Relaxed structures from a DFT study of an N dangling bond (backed by two Si) near the interface of Si3N4 on Si(001)

They can include metastable forms and reference structures, such as a clean host or a free molecule. Learned potentials proposed many of the starting structures, and made any amorphous part.

A reaction's end (H19N72Si163, net moment 1 μB), relaxed in r2SCAN:
254
Lattice="11.5491 0 0 0 11.5491 0 0.5542 0.4135 28.1478" pbc="T T T"
N 6.821 3.508 0.014
N 11.365 5.005 0.056
Si 6.537 8.931 0.066
N 6.528 10.621 0.122
H 0.076 5.966 0.244
N 4.009 3.916 0.456
N 4.135 0.216 0.572
Si 9.689 0.436 0.798
Si 9.91 4.529 0.986
Si 9.695 8.437 0.984
Si 2.449 3.453 1.147
Si 5.612 3.785 1.216
Si 2.528 11.514 1.249
Si 2.798 7.724 1.33
Si 5.624 11.407 1.419
Si 5.188 7.818 1.558
Si 9.959 2.35 2.219
Si 2.111 5.663 2.345
Si 9.759 6.368 2.377
Si 5.874 5.794 2.511
Si 9.617 10.191 2.48
Si 5.978 1.912 2.58
Si 2.152 9.634 2.584
Si 2.252 1.803 2.708
Si 5.707 9.67 2.933
Si 8.027 2.164 3.721
Si 0.178 6.055 3.707
Si 0.193 2.149 3.796
Si 7.865 6.045 3.773
Si 0.091 9.886 3.772
Si 3.956 5.772 3.889
Si 7.817 9.85 3.953
Si 4.134 1.936 4.055
Si 3.833 9.733 4.225
Si 0.191 4.113 5.119
Si 7.936 4.079 5.12
Si 0.168 0.228 5.202
Si 7.898 0.276 5.222
Si 0.173 7.929 5.15
Si 7.859 7.889 5.24
Si 4.05 3.932 5.307
Si 3.951 7.702 5.326
Si 4.008 0.126 5.492
Si 9.838 4.068 6.52
Si 9.813 0.192 6.601
Si 2.076 4.041 6.577
Si 6.029 4.043 6.561
Si 2.029 7.851 6.627
Si 5.94 7.852 6.598
Si 9.816 7.868 6.556
Si 2.022 0.211 6.693
Si 6.019 0.202 6.678
Si 9.832 2.162 7.917
Si 9.831 5.959 7.937
Si 9.819 9.784 7.945
Si 2.067 2.163 7.995
Si 5.997 2.16 7.979
Si 2.085 5.942 7.98
Si 5.992 5.947 7.954
Si 2.086 9.78 7.979
Si 5.991 9.776 7.966
Si 4.041 2.173 9.306
Si 7.932 2.169 9.315
Si 11.71 2.168 9.35
Si 11.731 5.949 9.341
Si 4.056 5.978 9.302
Si 7.907 5.966 9.312
Si 4.047 9.8 9.304
Si 7.903 9.764 9.336
Si 11.731 9.768 9.347
Si 4.059 0.205 10.608
Si 7.924 0.207 10.606
Si 11.746 0.197 10.628
Si 4.066 4.09 10.696
Si 7.909 4.085 10.715
Si 11.749 4.078 10.746
Si 7.9 7.844 10.731
Si 11.754 7.845 10.739
Si 4.069 7.885 10.702
Si 5.996 0.241 11.939
Si 2.139 0.235 11.954
Si 9.832 11.707 11.971
Si 2.164 4.125 12.074
Si 5.978 4.086 12.085
Si 9.822 4.098 12.086
Si 9.822 7.817 12.095
Si 2.159 7.869 12.09
Si 5.974 7.871 12.117
Si 9.843 2.096 13.275
Si 2.217 2.155 13.322
Si 9.833 9.79 13.347
Si 2.128 9.878 13.314
Si 6.07 9.91 13.32
Si 5.965 2.114 13.368
Si 2.188 5.986 13.567
Si 5.926 5.952 13.562
Si 9.831 5.955 13.573
Si 11.799 2.141 14.544
Si 7.946 1.995 14.622
Si 4.106 10.025 14.554
Si 11.755 9.819 14.683
Si 4.07 2.193 14.8
Si 7.964 9.826 14.756
Si 7.85 5.912 14.924
Si 11.806 6.004 14.934
Si 4.059 5.959 15.101
Si 11.785 0.265 15.896
Si 4.151 8.24 15.975
Si 4.114 0.256 16.112
Si 7.861 3.806 16.057
Si 11.78 3.917 16.064
Si 8.093 11.749 16.148
Si 7.825 7.928 16.177
Si 11.853 8.019 16.224
Si 4.028 3.84 16.544
Si 9.831 3.333 17.194
H 9.726 9.875 17.331
Si 2.071 11.774 17.324
Si 10.083 0.951 17.364
Si 9.787 8.369 17.356
Si 2.346 8.67 17.362
Si 6.116 11.683 17.396
Si 5.93 8.538 17.476
Si 6.171 3.225 17.623
Si 1.857 3.355 17.694
N 6.066 10.13 18.224
N 1.959 10.24 18.227
N 6.268 1.553 18.45
N 1.717 1.672 18.361
N 2.8 7.399 18.503
N 5.682 7.358 18.738
N 9.749 4.099 18.826
H 6.418 6.661 18.81
H 11.647 7.249 18.895
N 10.649 0.639 19.041
N 6.632 4.322 18.958
N 1.312 4.437 19.026
H 6.783 10.077 18.959
N 4.006 5.085 19.442
Si 4.203 6.813 19.38
Si 1.417 7.361 19.534
Si 0.657 1.292 19.702
Si 8.205 4.045 19.658
Si 11.254 4.187 19.726
Si 9.738 8.639 19.683
Si 1.205 10.114 19.81
N 11.087 9.706 19.935
Si 6.373 1.646 20.192
Si 5.348 4.263 20.177
N 8.644 9.997 20.198
Si 10.027 11.039 20.155
Si 2.458 4.91 20.266
N 11.702 2.687 20.511
N 1.839 8.762 20.502
N 7.79 2.572 20.605
N 5.072 2.669 20.69
N 1.407 11.578 20.748
N 1.741 6.351 20.825
H 3.927 10.213 20.84
N 9.156 7.655 21.019
N 8.385 4.972 21.115
N 4.194 7.122 21.187
H 5.962 8.508 21.201
N 10.93 4.959 21.296
N 5.957 0.521 21.494
Si 2.635 7.717 21.531
H 10.055 11.725 21.463
H 6.482 5.75 21.603
N 5.781 5.023 21.685
Si 9.566 6.084 21.721
Si 8.22 9.099 21.651
H 9.712 1.725 21.761
N 3.056 4.35 21.803
N 6.499 9.144 21.791
N 3.898 10.406 21.843
Si 11.223 3.372 21.968
Si 8.18 3.535 21.988
Si 4.849 1.755 22.138
Si 4.28 5.654 22.211
Si 2.548 11.481 22.174
N 3.131 1.552 22.332
N 9.706 2.567 22.341
Si 5.613 10.542 22.287
H 11.532 8.713 22.421
Si 2.484 3.078 22.814
H 11.036 11.285 22.865
N 11.269 7.932 23.013
N 0.783 2.965 23.146
N 2.395 8.06 23.106
N 8.899 9.469 23.25
N 9.293 6.359 23.452
N 8.052 3.771 23.698
N 5.405 2.013 23.798
Si 9.799 8.042 23.841
N 2.022 10.821 23.761
N 10.839 11.45 23.847
N 8.169 0.885 23.867
N 4.196 5.91 23.908
Si 1.078 7.406 23.899
Si 9.039 2.338 23.96
N 5.978 10.799 23.997
N 1.332 5.763 24.057
Si 9.174 11.007 24.197
H 4.38 7.896 24.257
Si 2.624 9.238 24.301
Si 6.523 0.841 24.448
N 3.028 3.495 24.363
H 0.566 5.256 24.491
Si 8.389 5.296 24.512
Si 2.793 5.181 24.732
N 4.254 8.805 24.692
Si 11.986 2.72 24.804
Si 0.762 11.506 24.791
N 7.024 6.248 24.885
N 10.275 2.498 25.032
Si 5.468 5.608 25.018
Si 4.422 2.764 25.061
N 1.361 8.41 25.297
Si 5.518 9.736 25.295
N 1.264 1.458 25.521
N 10.077 8.369 25.557
N 5.2 4.104 25.777
N 11.941 4.061 25.859
N 8.767 10.795 25.865
N 9.1 4.828 26.024
N 6.543 0.982 26.183
Si 10.312 3.687 26.249
N 11.893 10.68 26.169
N 3.89 1.694 26.298
N 6.953 8.803 26.271
Si 11.644 9.005 26.273
Si 6.746 7.044 26.445
Si 8.787 9.182 26.366
N 2.788 5.319 26.467
N 4.717 10.551 26.53
N 5.168 6.487 26.557
Si 2.275 1.69 26.942
Si 5.005 0.608 27.007
H 4.023 10.004 27.022
Si 7.972 11.911 27.037
Si 1.394 4.552 27.141
Si 4.411 5.035 27.066
H 10.306 3.205 27.624
Si 8.566 5.046 27.697
N 7.785 6.551 27.671
Si 11.982 11.045 27.848
N 9.025 1.307 27.871
N 2.033 3.163 27.921
H 2.975 8.327 28.045
N 11.582 9.21 28.036
N 2.017 11.866 28.001
H 7.712 2.953 28.118
H 8.348 7.283 28.093
N 8.815 8.973 28.072

A reaction's end (H19N72Si163, net moment 1 μB), relaxed in r2SCAN:
254
Lattice="11.5491 0 0 0 11.5491 0 0.5542 0.4135 28.1478" pbc="T T T"
N 6.865 3.528 0.031
Si 6.565 8.946 0.043
N 11.403 5.026 0.094
N 6.558 10.634 0.123
H 0.109 5.99 0.274
N 4.04 3.931 0.467
N 4.156 0.217 0.576
Si 9.715 0.455 0.797
Si 9.924 4.557 0.981
Si 9.72 8.467 0.972
Si 2.482 3.458 1.148
Si 5.644 3.795 1.215
Si 2.548 11.515 1.24
Si 2.814 7.72 1.327
Si 5.647 11.41 1.413
Si 5.211 7.83 1.544
Si 9.966 2.366 2.218
Si 2.125 5.659 2.345
Si 9.769 6.389 2.378
Si 5.885 5.805 2.509
Si 9.631 10.204 2.484
Si 5.992 1.913 2.578
Si 2.162 9.632 2.576
Si 2.266 1.802 2.706
Si 5.716 9.673 2.929
Si 8.035 2.158 3.726
Si 0.184 6.052 3.702
Si 0.199 2.144 3.789
Si 7.872 6.047 3.773
Si 0.098 9.879 3.768
Si 3.966 5.768 3.889
Si 7.824 9.844 3.953
Si 4.145 1.926 4.056
Si 3.839 9.73 4.22
Si 0.18 4.104 5.111
Si 7.927 4.075 5.117
Si 0.165 7.922 5.143
Si 0.163 0.219 5.195
Si 7.891 0.266 5.227
Si 7.851 7.883 5.243
Si 4.045 3.923 5.302
Si 3.947 7.696 5.319
Si 4.003 0.117 5.494
Si 9.825 4.055 6.518
Si 9.807 0.175 6.602
Si 2.06 4.027 6.563
Si 6.018 4.027 6.561
Si 2.019 7.843 6.614
Si 5.928 7.834 6.6
Si 9.807 7.855 6.554
Si 2.01 0.198 6.689
Si 6.01 0.181 6.685
Si 9.809 2.147 7.917
Si 9.81 5.945 7.937
Si 2.036 2.149 7.986
Si 5.975 2.143 7.98
Si 2.051 5.928 7.959
Si 5.966 5.927 7.959
Si 2.064 9.763 7.976
Si 5.969 9.751 7.975
Si 9.803 9.764 7.953
Si 7.907 2.146 9.317
Si 11.684 2.147 9.349
Si 4.005 2.15 9.293
Si 7.885 5.944 9.312
Si 11.709 5.928 9.338
Si 4.006 5.952 9.284
Si 7.882 9.735 9.341
Si 4.017 9.77 9.306
Si 11.714 9.741 9.353
Si 4.015 0.181 10.594
Si 7.889 0.179 10.603
Si 11.714 0.171 10.626
Si 3.996 4.066 10.678
Si 7.879 4.062 10.715
Si 11.714 4.057 10.742
Si 4.013 7.841 10.697
Si 7.87 7.814 10.74
Si 11.725 7.813 10.747
Si 5.947 0.218 11.921
Si 2.103 0.2 11.956
Si 5.911 4.081 12.04
Si 9.796 11.667 11.967
Si 2.111 4.075 12.095
Si 9.795 4.067 12.091
Si 2.118 7.826 12.12
Si 5.915 7.824 12.099
Si 9.794 7.779 12.108
Si 5.881 2.123 13.31
Si 9.806 2.055 13.266
Si 2.075 9.851 13.328
Si 5.975 9.865 13.275
Si 2.146 2.099 13.351
Si 9.795 9.753 13.354
Si 2.142 5.926 13.599
Si 5.88 5.907 13.558
Si 9.802 5.913 13.593
Si 7.852 2.017 14.525
Si 11.729 2.02 14.592
Si 4.047 10.016 14.573
Si 7.861 9.732 14.675
Si 11.709 9.773 14.71
Si 4.026 2.189 14.79
Si 7.809 5.84 14.918
Si 11.765 5.919 14.984
Si 4.027 5.922 15.114
Si 7.849 11.716 15.917
Si 4.125 8.216 15.976
Si 11.647 11.72 16.015
Si 4.016 0.276 16.125
Si 7.871 3.737 16.075
Si 11.723 3.787 16.097
Si 7.772 7.86 16.145
Si 11.847 7.972 16.24
Si 4 3.802 16.571
H 9.616 9.773 17.134
Si 9.686 0.672 17.271
Si 9.801 3.148 17.279
Si 9.748 8.283 17.298
Si 2.362 8.676 17.398
Si 6.032 11.699 17.387
Si 1.996 11.782 17.399
Si 5.912 8.528 17.468
Si 6.177 3.217 17.641
Si 1.816 3.305 17.732
N 6.082 10.131 18.18
N 2.116 10.243 18.26
N 6.284 1.549 18.453
N 1.635 1.636 18.479
N 2.776 7.431 18.552
N 5.662 7.379 18.748
H 6.392 6.675 18.82
N 9.813 3.991 18.871
N 6.659 4.335 18.942
N 1.347 4.519 18.945
H 11.592 7.175 18.903
H 6.827 10.094 18.889
N 4.027 5.101 19.437
Si 4.186 6.834 19.412
N 11.139 9.875 19.436
Si 9.932 11.134 19.376
Si 1.361 7.33 19.546
Si 9.834 8.686 19.602
Si 8.235 4.066 19.669
Si 11.339 4.241 19.759
Si 1.249 10.143 19.793
Si 0.786 1.358 20.044
N 8.746 10.042 20.074
N 10.672 0.857 20.198
Si 6.419 1.687 20.213
Si 5.38 4.303 20.186
Si 2.481 4.892 20.266
H 10.05 1.641 20.363
N 7.828 2.619 20.613
N 1.641 8.73 20.555
N 5.109 2.707 20.696
N 0.504 2.912 20.656
N 1.752 6.329 20.823
N 1.593 11.53 20.809
H 4.009 10.248 20.873
N 9.313 7.755 20.987
H 6.155 8.693 21.008
N 8.403 5.046 21.085
N 4.165 7.17 21.189
N 10.96 5.057 21.27
N 5.991 0.565 21.503
Si 2.587 7.722 21.536
H 6.526 5.795 21.606
Si 8.367 9.231 21.592
N 5.792 5.1 21.667
Si 9.608 6.146 21.683
N 6.639 9.23 21.727
N 3.099 4.371 21.815
H 8.578 11.739 21.841
N 3.997 10.394 21.885
Si 11.252 3.475 22.043
Si 8.305 3.587 21.993
Si 4.887 1.799 22.153
Si 4.295 5.701 22.215
Si 2.659 11.471 22.23
Si 5.711 10.574 22.289
N 3.174 1.574 22.361
N 9.786 2.767 22.383
H 11.599 8.762 22.493
Si 2.509 3.105 22.836
H 11.03 11.569 22.8
N 11.317 7.966 23.053
N 2.421 8.076 23.121
N 0.825 3.036 23.217
N 8.974 9.523 23.237
N 9.3 6.408 23.419
N 7.996 3.809 23.707
N 5.442 2.033 23.815
Si 9.827 8.073 23.834
N 2.104 10.836 23.808
N 10.897 11.522 23.81
N 8.225 0.952 23.889
Si 9.11 2.421 23.911
N 4.225 5.942 23.919
Si 1.114 7.427 23.938
N 6.061 10.822 24.001
N 1.364 5.784 24.091
H 4.448 7.922 24.234
Si 9.234 11.073 24.174
Si 2.678 9.246 24.321
N 3.083 3.525 24.377
Si 6.583 0.882 24.451
H 0.6 5.271 24.52
Si 8.397 5.324 24.48
Si 2.83 5.199 24.748
N 4.313 8.819 24.691
Si 11.991 2.742 24.841
Si 0.804 11.537 24.774
N 7.048 6.298 24.888
Si 5.5 5.635 25.021
N 10.285 2.511 25.075
Si 4.468 2.793 25.071
N 1.415 8.43 25.332
Si 5.567 9.767 25.286
N 1.298 1.482 25.534
N 10.106 8.388 25.559
N 5.243 4.134 25.794
N 11.954 4.083 25.904
N 8.815 10.83 25.854
N 9.118 4.882 26.013
N 11.893 10.71 26.147
N 6.577 1.004 26.193
N 3.928 1.727 26.316
Si 10.313 3.723 26.253
N 6.989 8.836 26.283
Si 11.671 9.032 26.265
Si 6.774 7.072 26.446
Si 8.827 9.219 26.355
N 2.818 5.335 26.489
N 4.752 10.574 26.52
N 5.198 6.514 26.573
Si 2.309 1.714 26.942
Si 5.037 0.628 27.004
H 4.046 10.027 26.995
Si 8.006 11.932 27.03
Si 4.446 5.059 27.074
Si 1.421 4.574 27.162
H 10.265 3.253 27.635
Si 8.588 5.081 27.682
N 7.795 6.58 27.692
Si 12.001 11.074 27.825
N 9.037 1.324 27.899
N 2.06 3.179 27.94
H 2.987 8.317 28.044
N 11.609 9.245 28.032
N 2.04 11.88 27.996
H 7.758 2.973 28.122
H 8.387 7.308 28.08
N 8.847 8.999 28.066

A reaction's end (H19N72Si163, net moment 1 μB), relaxed in r2SCAN:
254
Lattice="11.5491 0 0 0 11.5491 0 0.5542 0.4135 28.1478" pbc="T T T"
N 6.817 3.491 0.04
Si 6.535 8.914 0.047
N 11.374 4.984 0.06
N 6.534 10.604 0.123
H 0.075 5.953 0.221
N 4.003 3.904 0.459
N 4.137 0.2 0.567
Si 9.69 0.436 0.783
Si 9.913 4.516 0.976
Si 9.7 8.436 0.984
Si 2.442 3.434 1.131
Si 5.601 3.775 1.221
Si 2.529 11.501 1.235
Si 2.797 7.715 1.334
Si 5.627 11.395 1.407
Si 5.189 7.816 1.556
Si 9.958 2.346 2.216
Si 2.11 5.652 2.342
Si 9.766 6.361 2.37
Si 5.87 5.792 2.508
Si 9.621 10.194 2.477
Si 5.973 1.901 2.581
Si 2.155 9.631 2.583
Si 2.251 1.792 2.703
Si 5.708 9.669 2.931
Si 8.025 2.165 3.719
Si 0.18 6.059 3.705
Si 0.194 2.151 3.791
Si 7.866 6.049 3.766
Si 0.093 9.893 3.769
Si 3.955 5.776 3.889
Si 7.819 9.858 3.95
Si 4.131 1.935 4.056
Si 3.835 9.744 4.223
Si 0.192 4.117 5.115
Si 7.934 4.085 5.114
Si 0.173 7.938 5.143
Si 0.169 0.235 5.198
Si 7.898 0.283 5.221
Si 7.861 7.896 5.231
Si 4.051 3.936 5.304
Si 3.954 7.712 5.319
Si 4.007 0.134 5.497
Si 9.836 4.08 6.516
Si 9.815 0.205 6.599
Si 2.076 4.056 6.575
Si 6.029 4.053 6.559
Si 2.032 7.873 6.618
Si 5.944 7.869 6.591
Si 9.817 7.884 6.55
Si 2.019 0.229 6.693
Si 6.022 0.215 6.678
Si 9.83 2.178 7.918
Si 5.995 5.966 7.947
Si 9.834 5.977 7.931
Si 9.823 9.799 7.947
Si 2.063 2.18 7.997
Si 5.998 2.174 7.981
Si 2.085 5.965 7.971
Si 2.087 9.8 7.979
Si 5.997 9.792 7.967
Si 4.039 2.191 9.306
Si 7.932 2.19 9.318
Si 0.184 5.977 9.334
Si 4.057 6.013 9.289
Si 7.911 5.992 9.305
Si 0.185 9.792 9.35
Si 4.05 9.83 9.299
Si 7.908 9.788 9.339
Si 11.707 2.193 9.352
Si 4.059 0.225 10.619
Si 7.926 0.231 10.612
Si 11.745 0.223 10.63
Si 4.062 4.122 10.672
Si 7.914 4.115 10.708
Si 11.748 4.112 10.739
Si 4.076 7.92 10.696
Si 7.91 7.868 10.73
Si 11.756 7.869 10.739
Si 9.835 0.193 11.979
Si 2.133 0.258 11.966
Si 6.001 0.266 11.953
Si 5.97 4.129 12.059
Si 9.826 4.144 12.085
Si 2.17 4.16 12.058
Si 2.167 7.903 12.085
Si 5.982 7.913 12.114
Si 9.827 7.85 12.104
Si 9.85 2.143 13.27
Si 2.219 2.197 13.309
Si 5.96 2.168 13.346
Si 2.114 9.898 13.333
Si 6.091 9.938 13.347
Si 9.836 9.825 13.357
Si 5.923 5.988 13.54
Si 2.197 6.017 13.552
Si 9.835 5.994 13.588
Si 11.81 2.199 14.537
Si 4.107 10.047 14.549
Si 7.935 2.09 14.592
Si 11.734 9.841 14.717
Si 4.074 2.248 14.783
Si 7.999 9.89 14.801
Si 7.835 5.981 14.911
Si 11.831 6.056 14.929
Si 4.063 5.99 15.082
Si 11.832 0.312 15.877
Si 4.149 8.262 15.97
Si 4.136 0.299 16.073
Si 8.115 0.323 16.118
Si 7.861 3.881 16.057
Si 11.804 3.974 16.066
Si 7.848 7.975 16.214
Si 11.816 8.044 16.275
Si 4.024 3.892 16.54
Si 9.842 3.459 17.199
Si 2.122 0.257 17.325
Si 10.133 1.096 17.281
Si 2.358 8.681 17.372
Si 6.125 11.763 17.369
Si 9.78 7.716 17.476
Si 5.926 8.58 17.477
Si 6.16 3.308 17.631
Si 1.868 3.368 17.714
H 9.254 10.483 17.925
N 6.074 10.195 18.186
N 2.062 10.268 18.209
N 6.189 1.644 18.413
N 1.752 1.68 18.362
N 2.799 7.421 18.514
N 5.667 7.421 18.753
N 9.756 4.12 18.853
H 6.43 6.761 18.875
H 11.652 7.104 18.872
N 10.694 0.669 18.966
N 1.325 4.446 19.026
N 6.632 4.385 18.964
H 6.746 10.114 18.956
Si 9.908 10.736 19.233
N 4.011 5.106 19.447
Si 4.198 6.835 19.404
Si 1.399 7.343 19.532
N 11.142 9.573 19.505
H 7.962 11.685 19.534
H 8.289 0.812 19.582
Si 0.659 1.272 19.705
Si 8.199 4.081 19.697
Si 9.824 8.433 19.734
Si 1.208 10.099 19.746
Si 11.274 4.178 19.761
Si 6.356 1.688 20.177
Si 5.353 4.29 20.199
N 8.812 9.853 20.241
Si 2.462 4.91 20.277
N 11.748 2.672 20.496
N 1.761 8.751 20.515
N 7.751 2.622 20.59
N 5.051 2.692 20.688
N 1.377 11.533 20.728
N 1.739 6.348 20.828
H 3.945 10.208 20.811
N 9.252 7.573 21.113
H 6.085 8.595 21.062
N 8.395 4.957 21.17
N 4.175 7.145 21.194
N 10.965 4.908 21.319
N 5.946 0.529 21.458
Si 2.609 7.723 21.533
N 5.763 5.051 21.695
H 6.521 5.721 21.662
Si 8.313 9.062 21.685
N 6.573 9.168 21.75
N 3.054 4.348 21.809
Si 9.622 5.995 21.785
N 3.914 10.385 21.817
Si 11.165 3.254 21.973
Si 8.267 3.468 22.009
Si 4.841 1.752 22.124
Si 4.27 5.67 22.218
Si 2.552 11.456 22.151
N 3.123 1.533 22.302
Si 5.641 10.539 22.258
N 9.71 2.578 22.383
H 11.54 8.748 22.551
Si 2.468 3.057 22.801
H 10.986 11.421 22.811
N 0.781 2.914 23.141
N 11.281 7.914 23.066
N 2.393 8.049 23.114
N 8.91 9.408 23.307
N 9.341 6.283 23.513
N 7.978 3.705 23.73
N 2.035 10.802 23.749
N 5.393 1.977 23.791
N 10.839 11.423 23.818
N 8.176 0.844 23.879
Si 9.071 2.305 23.928
N 4.194 5.903 23.919
Si 1.095 7.383 23.928
Si 9.809 7.974 23.89
N 5.987 10.779 23.978
N 1.343 5.74 24.059
Si 9.179 10.983 24.203
H 4.384 7.873 24.261
Si 2.636 9.226 24.302
Si 6.537 0.824 24.434
N 3.032 3.471 24.35
H 0.56 5.216 24.433
Si 8.377 5.212 24.52
Si 2.798 5.149 24.729
N 4.264 8.786 24.691
Si 11.968 2.686 24.794
Si 0.761 11.486 24.762
N 7.035 6.219 24.889
Si 4.423 2.741 25.047
Si 5.475 5.583 25.013
N 10.267 2.428 25.07
N 1.39 8.393 25.323
Si 5.526 9.725 25.277
N 1.269 1.432 25.512
N 10.093 8.327 25.601
N 5.198 4.08 25.775
N 11.931 4.031 25.852
N 8.793 10.773 25.884
N 9.084 4.767 26.049
N 11.883 10.664 26.148
N 6.545 0.956 26.177
N 3.892 1.678 26.298
Si 10.307 3.632 26.259
N 6.965 8.783 26.285
Si 11.655 8.987 26.277
Si 6.756 7.016 26.441
Si 8.805 9.161 26.38
N 2.787 5.292 26.466
N 4.73 10.531 26.525
N 5.177 6.463 26.561
Si 2.275 1.672 26.925
Si 5.008 0.591 26.994
H 4.014 9.988 26.991
Si 7.976 11.896 27.028
Si 1.386 4.527 27.125
Si 4.412 5.013 27.058
H 10.349 3.203 27.656
Si 8.561 5.02 27.7
N 7.786 6.53 27.682
Si 11.978 11.042 27.824
N 9.005 1.305 27.886
N 2.027 3.142 27.92
N 11.588 9.216 28.042
N 2.015 11.85 27.996
H 7.7 2.933 28.129
H 8.359 7.262 28.089
H 2.974 8.32 28.05
N 8.816 8.955 28.09
